Relaxed structures: Os(0001) on TiO2-ended SrTiO3(001) (cubic perovskite structure)

The metal film is strained to fit the substrate, and the learned potential PET-MAD placed it. DFT then relaxed the substrate's upper half and the film's two nearest planes, with the rest of the film rigid.

The substrate's slab alone (45 O, 15 Sr and 15 Ti atoms), relaxed in r2SCAN+rVV10:
75
Lattice="3.8971 3.8971 0 -11.6912 7.7941 0 0 0 29.6063" pbc="T T F"
O -1.949 1.948 5.5
O 1.948 1.948 5.5
O -5.846 5.846 5.5
O -1.949 5.846 5.5
O -5.846 9.743 5.5
Sr 0.001 0.001 5.688
Sr -3.896 3.898 5.688
Sr 0.001 3.898 5.688
Sr -7.793 7.795 5.688
Sr -3.896 7.795 5.688
Ti -1.947 1.949 7.4
O 0 1.949 7.447
Ti 1.95 1.949 7.4
O -5.844 3.897 7.447
O -1.947 3.897 7.447
O 1.95 3.897 7.447
O -7.794 5.846 7.447
Ti -5.844 5.846 7.4
O -3.897 5.846 7.447
Ti -1.947 5.846 7.4
O 0 5.846 7.447
O -9.741 7.794 7.447
O -5.844 7.794 7.447
O -7.794 9.743 7.447
Ti -5.844 9.743 7.4
Sr 0 0 9.417
O -1.949 1.948 9.417
O 1.949 1.949 9.417
Sr -3.897 3.897 9.417
Sr 0 3.897 9.417
O -5.846 5.846 9.417
O -1.949 5.846 9.417
Sr -7.794 7.794 9.417
Sr -3.897 7.794 9.417
O -5.846 9.743 9.417
Ti -1.971 1.927 11.33
Ti 1.929 1.928 11.332
O 1.961 3.908 11.346
Ti -5.866 5.825 11.332
Ti -1.969 5.826 11.331
O 0.01 5.86 11.348
O -5.832 7.804 11.349
Ti -5.867 9.72 11.331
O -7.784 9.756 11.346
O 0.01 1.963 11.357
O -5.833 3.908 11.351
O -1.934 3.907 11.354
O -7.785 5.859 11.354
O -3.886 5.859 11.351
O -9.729 7.805 11.357
O -1.947 1.953 13.315
O 1.973 1.975 13.315
O -5.831 5.859 13.312
O -1.935 5.861 13.313
O -5.84 9.746 13.314
Sr -3.916 3.881 13.422
Sr -0.019 3.879 13.417
Sr 3.88 3.879 13.427
Sr -7.813 7.775 13.42
Sr -3.914 7.775 13.424
Ti -2.002 1.898 15.147
Ti 1.898 1.901 15.147
Ti -5.897 9.691 15.148
O 0.038 1.983 15.229
O -5.816 3.938 15.243
O -1.915 3.937 15.236
O 1.98 3.94 15.249
Ti -5.895 5.796 15.15
Ti -1.995 5.798 15.15
O -7.755 5.882 15.233
O -3.858 5.878 15.241
O 0.036 5.882 15.246
O -9.712 7.834 15.23
O -5.811 7.833 15.247
O -7.753 9.774 15.249

The substrate's slab alone (45 O, 15 Sr and 15 Ti atoms), relaxed in r2SCAN+rVV10:
75
Lattice="3.8971 3.8971 0 -11.6912 7.7941 0 0 0 29.6063" pbc="T T F"
O -1.949 1.948 5.5
O 1.948 1.948 5.5
O -5.846 5.846 5.5
O -1.949 5.846 5.5
O -5.846 9.743 5.5
Sr 0.001 0.001 5.688
Sr -3.896 3.898 5.688
Sr 0.001 3.898 5.688
Sr -7.793 7.795 5.688
Sr -3.896 7.795 5.688
Ti -1.947 1.949 7.4
O 0 1.949 7.447
Ti 1.95 1.949 7.4
O -5.844 3.897 7.447
O -1.947 3.897 7.447
O 1.95 3.897 7.447
O -7.794 5.846 7.447
Ti -5.844 5.846 7.4
O -3.897 5.846 7.447
Ti -1.947 5.846 7.4
O 0 5.846 7.447
O -9.741 7.794 7.447
O -5.844 7.794 7.447
O -7.794 9.743 7.447
Ti -5.844 9.743 7.4
Sr 0 0 9.417
O -1.949 1.948 9.417
O 1.949 1.949 9.417
Sr -3.897 3.897 9.417
Sr 0 3.897 9.417
O -5.846 5.846 9.417
O -1.949 5.846 9.417
Sr -7.794 7.794 9.417
Sr -3.897 7.794 9.417
O -5.846 9.743 9.417
Ti -1.934 1.936 11.333
Ti -5.832 5.833 11.333
Ti -1.935 5.833 11.333
Ti -9.729 9.73 11.333
Ti -5.832 9.73 11.333
O -0.007 1.956 11.353
O -5.855 3.903 11.353
O -1.958 3.903 11.353
O 1.94 3.903 11.353
O -7.801 5.853 11.353
O -3.904 5.853 11.353
O -0.007 5.853 11.353
O -9.752 7.8 11.353
O -5.855 7.8 11.353
O -7.801 9.75 11.353
O -1.961 1.96 13.315
O 1.936 1.96 13.315
O -5.858 5.858 13.315
O -1.961 5.858 13.315
O -5.858 9.755 13.315
Sr -3.88 3.88 13.422
Sr 0.018 3.88 13.422
Sr -7.777 7.777 13.422
Sr -3.88 7.777 13.422
Sr -7.777 11.674 13.422
Ti -1.9 1.9 15.153
O -0.041 1.986 15.244
O -5.883 3.938 15.244
O -1.986 3.938 15.244
O 1.911 3.938 15.244
Ti -5.797 5.797 15.153
Ti -1.9 5.797 15.153
O -7.836 5.883 15.244
O -3.939 5.883 15.244
O -0.041 5.883 15.244
O -9.78 7.835 15.244
O -5.883 7.835 15.244
Ti -9.694 9.694 15.153
Ti -5.797 9.694 15.153
O -7.836 9.78 15.244

The strained film alone (48 Os atoms), relaxed in r2SCAN+rVV10:
48
Lattice="3.8971 3.8971 0 -11.6912 7.7941 0 0 0 29.6063" pbc="T T F"
Os -1.539 1.551 17.602
Os 0.41 3.499 17.602
Os -2.188 4.149 17.602
Os -4.786 4.798 17.602
Os -7.384 5.448 17.602
Os -0.24 6.097 17.602
Os -2.838 6.747 17.602
Os -5.436 7.396 17.602
Os -8.034 8.046 17.602
Os -10.632 8.695 17.602
Os -6.085 9.994 17.602
Os -8.683 10.644 17.602
Os -0.449 0.461 19.703
Os 1.5 2.409 19.703
Os -1.098 3.059 19.703
Os -3.696 3.708 19.703
Os -6.294 4.358 19.703
Os 0.85 5.007 19.703
Os -1.748 5.657 19.703
Os -4.346 6.306 19.703
Os -6.944 6.956 19.703
Os -9.542 7.605 19.703
Os -4.995 8.904 19.703
Os -7.593 9.554 19.703
Os -1.538 1.554 21.864
Os 0.411 3.503 21.864
Os -2.187 4.152 21.864
Os -4.785 4.802 21.864
Os -7.383 5.451 21.864
Os -0.239 6.101 21.864
Os -2.837 6.75 21.864
Os -5.435 7.4 21.864
Os -8.033 8.049 21.864
Os -10.631 8.699 21.864
Os -6.084 9.998 21.864
Os -8.682 10.647 21.864
Os -0.455 0.471 24.019
Os 1.493 2.42 24.019
Os -1.105 3.069 24.019
Os -3.703 3.719 24.019
Os -6.301 4.368 24.019
Os 0.844 5.018 24.019
Os -1.754 5.668 24.019
Os -4.352 6.317 24.019
Os -6.95 6.967 24.019
Os -9.548 7.616 24.019
Os -5.002 8.915 24.019
Os -7.6 9.565 24.019
